Relaxed surfaces of Mn3Rh13 (Im-3m)

Miller indices refer to the conventional cell with roughly a = 7.6 Å. A slab's termination, or an adsorbate's site, needn't be the most stable one. Unless it was free, the lattice is the bulk crystal's, which may come from another functional.

A (111) slab (18 Mn and 78 Rh atoms), relaxed in r2SCAN:
96
Lattice="10.7571 0 0 5.3785 9.3159 0 0 0 25.325" pbc="T T F"
Mn 10.757 3.095 7.116
Mn 8.059 7.768 7.116
Mn 13.455 7.768 7.116
Rh 1.359 0.785 7.233
Rh 4.029 0.791 7.242
Rh 6.728 0.791 7.242
Rh 9.398 0.785 7.233
Rh 2.7 3.094 7.242
Rh 5.379 3.105 7.237
Rh 8.058 3.094 7.242
Rh 4.049 5.431 7.242
Rh 6.708 5.431 7.242
Rh 9.421 5.439 7.218
Rh 12.093 5.439 7.218
Rh 5.379 7.746 7.233
Rh 10.757 7.753 7.218
Rh 5.379 1.548 9.384
Mn 2.69 1.553 9.367
Mn 8.067 1.553 9.367
Rh 10.757 1.558 9.369
Rh 4.03 3.884 9.384
Rh 6.727 3.884 9.384
Rh 9.421 3.881 9.369
Rh 12.093 3.881 9.369
Mn 5.379 6.21 9.367
Rh 8.071 6.218 9.369
Rh 10.757 6.211 9.359
Rh 13.443 6.218 9.369
Rh 6.728 8.537 9.369
Rh 9.407 8.533 9.369
Rh 12.107 8.533 9.369
Rh 14.786 8.537 9.369
Rh 2.686 0.002 11.548
Rh 8.071 0.002 11.548
Rh 1.345 2.325 11.548
Rh 9.413 2.325 11.548
Rh 10.757 4.672 11.544
Rh 4.037 6.989 11.548
Rh 6.72 6.989 11.548
Rh 9.424 6.98 11.544
Rh 12.09 6.98 11.544
Rh 0 0 11.57
Mn 5.379 0.004 11.578
Rh 4.033 2.329 11.568
Rh 6.724 2.329 11.568
Mn 2.693 4.656 11.578
Rh 5.379 4.659 11.568
Mn 8.064 4.656 11.578
Mn 10.757 3.101 13.747
Mn 8.064 7.765 13.747
Mn 13.45 7.765 13.747
Rh 1.345 0.777 13.757
Rh 4.034 0.78 13.777
Rh 6.723 0.78 13.777
Rh 9.412 0.777 13.757
Rh 2.693 3.103 13.777
Rh 5.379 3.105 13.755
Rh 8.064 3.103 13.777
Rh 4.037 5.432 13.777
Rh 6.72 5.432 13.777
Rh 9.424 5.441 13.781
Rh 12.09 5.441 13.781
Rh 10.757 7.749 13.781
Rh 5.379 7.763 13.757
Rh 10.757 1.557 15.941
Rh 6.727 8.537 15.941
Rh 14.787 8.537 15.941
Rh 5.379 1.547 15.956
Mn 2.688 1.552 15.958
Mn 8.069 1.552 15.958
Rh 4.029 3.884 15.956
Rh 6.728 3.884 15.956
Rh 9.407 3.888 15.956
Rh 12.107 3.888 15.956
Mn 5.379 6.212 15.958
Rh 8.071 6.203 15.956
Rh 10.757 6.211 15.966
Rh 13.443 6.203 15.956
Rh 9.421 8.541 15.956
Rh 12.093 8.541 15.956
Rh 0 0 18.088
Rh 2.679 0.011 18.083
Rh 8.078 0.011 18.083
Rh 1.349 2.314 18.083
Rh 4.019 2.32 18.091
Rh 6.738 2.32 18.091
Rh 9.408 2.314 18.083
Rh 5.379 4.675 18.091
Rh 10.757 4.668 18.107
Rh 4.049 6.99 18.083
Rh 6.708 6.99 18.083
Rh 9.421 6.982 18.107
Rh 12.093 6.982 18.107
Mn 5.379 0.01 18.209
Mn 2.698 4.653 18.209
Mn 8.059 4.653 18.209

A (110) slab (12 Mn and 52 Rh atoms), relaxed in r2SCAN with the first 32 atoms held:
64
Lattice="7.6064 0 0 0 10.7571 0 0 0 23.7543" pbc="T T F"
Rh 0 0 9.863
Mn 3.803 0 9.863
Rh 0 2.685 9.863
Rh 3.803 2.693 9.863
Mn 0 5.379 9.863
Rh 3.803 5.379 9.863
Rh 0 8.072 9.863
Rh 3.803 8.064 9.863
Rh 1.899 1.343 11.206
Rh 5.707 1.343 11.206
Rh 1.904 4.036 11.206
Rh 5.702 4.036 11.206
Rh 1.904 6.721 11.206
Rh 5.702 6.721 11.206
Rh 1.899 9.414 11.206
Rh 5.707 9.414 11.206
Rh 0 0 12.549
Rh 3.803 5.379 12.549
Rh 3.803 0 12.556
Mn 0 2.689 12.552
Mn 3.803 2.689 12.552
Rh 0 5.379 12.556
Mn 0 8.068 12.552
Mn 3.803 8.068 12.552
Rh 1.904 1.343 13.899
Rh 5.702 1.343 13.899
Rh 1.899 4.036 13.899
Rh 5.707 4.036 13.899
Rh 1.899 6.721 13.899
Rh 5.707 6.721 13.899
Rh 1.904 9.414 13.899
Rh 5.702 9.414 13.899
Mn 0 2.698 7.22
Mn 3.803 2.68 7.22
Mn 0 8.059 7.22
Mn 3.803 8.077 7.22
Rh 0 0 7.259
Rh 3.803 0 7.297
Rh 0 5.379 7.297
Rh 3.803 5.379 7.259
Rh 1.904 1.333 8.491
Rh 5.702 1.333 8.491
Rh 1.899 4.045 8.491
Rh 5.708 4.045 8.491
Rh 1.899 6.712 8.491
Rh 5.708 6.712 8.491
Rh 1.904 9.424 8.491
Rh 5.702 9.424 8.491
Mn 0 0 15.272
Rh 3.803 0 15.277
Rh 0 2.696 15.274
Rh 3.803 2.683 15.274
Rh 0 5.379 15.277
Mn 3.803 5.379 15.272
Rh 0 8.061 15.274
Rh 3.803 8.074 15.274
Rh 1.895 1.337 16.475
Rh 5.712 1.337 16.475
Rh 1.909 4.042 16.475
Rh 5.698 4.042 16.475
Rh 1.909 6.716 16.475
Rh 5.698 6.716 16.475
Rh 1.895 9.42 16.475
Rh 5.712 9.42 16.475

A (100) slab (12 Mn and 52 Rh atoms, net moment 2.7 μB), relaxed in r2SCAN with the first 32 atoms held:
64
Lattice="7.6064 0 0 0 7.6064 0 0 0 27.6539" pbc="T T F"
Mn 0 0 10.973
Mn 3.803 0 10.973
Rh 1.904 1.904 10.973
Rh 5.702 1.904 10.973
Mn 0 3.803 10.973
Rh 3.803 3.803 10.973
Rh 1.904 5.702 10.973
Rh 5.702 5.702 10.973
Rh 1.899 0 12.877
Rh 5.707 0 12.877
Rh 0 1.899 12.877
Rh 3.803 1.904 12.872
Rh 1.904 3.803 12.872
Rh 5.702 3.803 12.872
Rh 0 5.707 12.877
Rh 3.803 5.702 12.872
Rh 0 0 14.776
Mn 3.803 0 14.776
Rh 1.899 1.899 14.776
Rh 5.707 1.899 14.776
Mn 0 3.803 14.776
Mn 3.803 3.803 14.776
Rh 1.899 5.707 14.776
Rh 5.707 5.707 14.776
Rh 1.899 0 16.675
Rh 5.707 0 16.675
Rh 0 1.899 16.675
Rh 3.803 1.904 16.681
Rh 1.904 3.803 16.681
Rh 5.702 3.803 16.681
Rh 0 5.707 16.675
Rh 3.803 5.702 16.681
Mn 3.803 3.803 7.108
Mn 3.803 0 7.152
Rh 1.88 1.88 7.218
Rh 5.727 1.88 7.218
Mn 0 3.803 7.152
Rh 1.88 5.727 7.218
Rh 5.727 5.727 7.218
Rh 0 0 7.264
Rh 1.909 0 9.073
Rh 5.697 0 9.073
Rh 0 1.909 9.073
Rh 3.803 1.913 9.06
Rh 1.913 3.803 9.06
Rh 5.694 3.803 9.06
Rh 0 5.697 9.073
Rh 3.803 5.694 9.06
Mn 0 0 18.577
Mn 3.803 0 18.597
Rh 1.903 1.903 18.57
Rh 5.704 1.903 18.57
Mn 0 3.803 18.597
Rh 3.803 3.803 18.602
Rh 1.903 5.704 18.57
Rh 5.704 5.704 18.57
Rh 1.889 0 20.385
Rh 5.717 0 20.385
Rh 0 1.889 20.385
Rh 3.803 1.873 20.39
Rh 1.873 3.803 20.39
Rh 5.733 3.803 20.39
Rh 0 5.717 20.385
Rh 3.803 5.733 20.39

A (210) slab (18 Mn and 78 Rh atoms, net moment 2.8 μB), relaxed in r2SCAN with the first 48 atoms held:
96
Lattice="7.6064 0 0 0 17.0084 0 0 0 25.3919" pbc="T T F"
Rh 1.904 3.399 10.572
Rh 5.702 3.399 10.572
Rh 0 7.653 10.574
Rh 3.803 7.655 10.567
Rh 1.899 11.908 10.569
Rh 5.707 11.908 10.569
Rh 0 16.154 10.569
Rh 3.803 16.162 10.572
Mn 0 1.701 11.421
Rh 3.803 1.701 11.421
Rh 1.899 5.954 11.423
Rh 5.707 5.954 11.423
Mn 0 10.205 11.421
Mn 3.803 10.205 11.421
Rh 1.899 14.456 11.419
Rh 5.707 14.456 11.419
Rh 1.904 0.002 12.27
Rh 5.702 0.002 12.27
Rh 3.803 4.249 12.27
Rh 0 4.256 12.273
Rh 1.899 8.502 12.273
Rh 5.707 8.502 12.273
Rh 0 12.758 12.268
Rh 3.803 12.755 12.275
Rh 1.904 2.55 13.119
Rh 5.702 2.55 13.119
Rh 0 6.803 13.122
Mn 3.803 6.803 13.122
Rh 1.904 11.057 13.124
Rh 5.702 11.057 13.124
Mn 0 15.308 13.122
Mn 3.803 15.308 13.122
Rh 0 0.849 13.976
Rh 3.803 0.852 13.969
Rh 1.899 5.105 13.971
Rh 5.707 5.105 13.971
Rh 0 9.351 13.971
Rh 3.803 9.358 13.973
Rh 1.904 13.604 13.973
Rh 5.702 13.604 13.973
Mn 0 3.402 14.823
Mn 3.803 3.402 14.823
Rh 1.899 7.653 14.82
Rh 5.707 7.653 14.82
Mn 0 11.906 14.823
Rh 3.803 11.906 14.823
Rh 1.899 16.159 14.825
Rh 5.707 16.159 14.825
Rh 1.917 10.224 7.307
Rh 5.69 10.224 7.307
Mn 0 8.525 8.024
Rh 3.803 8.565 8.123
Rh 1.9 12.754 8.129
Rh 5.706 12.754 8.129
Mn 3.803 16.95 8.107
Mn 0 17.007 8.126
Rh 3.803 11.109 8.849
Rh 1.926 6.875 8.89
Rh 5.68 6.875 8.89
Rh 0 11.1 8.856
Rh 1.905 15.267 8.892
Rh 5.701 15.267 8.892
Rh 0 2.533 8.995
Rh 3.803 2.529 8.95
Rh 1.896 0.878 9.681
Rh 5.71 0.878 9.681
Mn 0 5.11 9.652
Mn 3.803 5.097 9.671
Rh 1.89 9.366 9.738
Rh 5.717 9.366 9.738
Rh 0 13.638 9.704
Mn 3.803 13.627 9.696
Rh 1.903 1.694 15.631
Rh 5.703 1.694 15.631
Rh 0 5.912 15.647
Rh 3.803 5.929 15.624
Rh 1.896 10.193 15.693
Rh 5.711 10.193 15.693
Rh 3.803 14.438 15.729
Rh 0 14.453 15.693
Rh 1.916 4.205 16.437
Rh 5.69 4.205 16.437
Mn 0 8.517 16.478
Mn 3.803 8.507 16.487
Rh 1.899 12.76 16.482
Rh 5.707 12.76 16.482
Rh 0 16.977 16.547
Mn 3.803 16.986 16.555
Rh 0 2.524 17.243
Rh 0 11.122 17.24
Rh 3.803 2.505 17.256
Rh 3.803 11.13 17.275
Rh 1.893 15.321 17.264
Rh 5.713 15.321 17.264
Rh 1.925 0.849 18.075
Rh 5.682 0.849 18.075
